Relaxed structures: Ba2SbI

One point defect at a time was put into Ba2SbI: I vacancy; Sb-on-I antisite. The perfect cell has 36 atoms. Its lattice was held, and the atoms relaxed.

A neutral I vacancy in Ba2SbI (P3m1), 36-atom cell, spin-polarized, relaxed in PBEsol (VASP):
{"group": "R3m", "cell": {"a": 15.248, "c": 27.166}, "sites": [["Ba", "3a", 0, 0, 0.3219], ["Ba", "3a", 0, 0, 0.6554], ["Ba", "3a", 0, 0, 0.9926], ["Ba", "9b", 0.1105, 0.5552, 0.1929], ["Ba", "9b", 0.1105, 0.2211, 0.8595], ["Ba", "9b", 0.1106, 0.5553, 0.8583], ["Ba", "18c", 0.001, 0.3335, 0.9894], ["I", "3a", 0, 0, 0.4502], ["I", "3a", 0, 0, 0.7831], ["I", "18c", 0.0011, 0.3337, 0.4505], ["Sb", "9b", 0.2207, 0.1103, 0.9293], ["Sb", "9b", 0.2216, 0.4433, 0.2615], ["Sb", "9b", 0.2217, 0.1109, 0.2606]]}

A neutral Sb-on-I antisite in Ba2SbI (P3m1), 36-atom cell, spin-polarized, relaxed in PBEsol (VASP):
{"group": "R3m", "cell": {"a": 15.248, "c": 27.166}, "sites": [["Ba", "3a", 0, 0, 0.3204], ["Ba", "3a", 0, 0, 0.6561], ["Ba", "3a", 0, 0, 0.9943], ["Ba", "9b", 0.1101, 0.555, 0.8564], ["Ba", "9b", 0.1102, 0.5551, 0.1924], ["Ba", "9b", 0.1104, 0.2207, 0.8595], ["Ba", "18c", 0.0004, 0.3346, 0.6564], ["I", "3a", 0, 0, 0.4493], ["I", "3a", 0, 0, 0.7833], ["I", "18c", 0.0045, 0.3347, 0.4503], ["Sb", "3a", 0, 0, 0.1227], ["Sb", "9b", 0.2214, 0.1107, 0.9293], ["Sb", "9b", 0.2219, 0.4438, 0.9272], ["Sb", "9b", 0.2221, 0.4441, 0.2617]]}
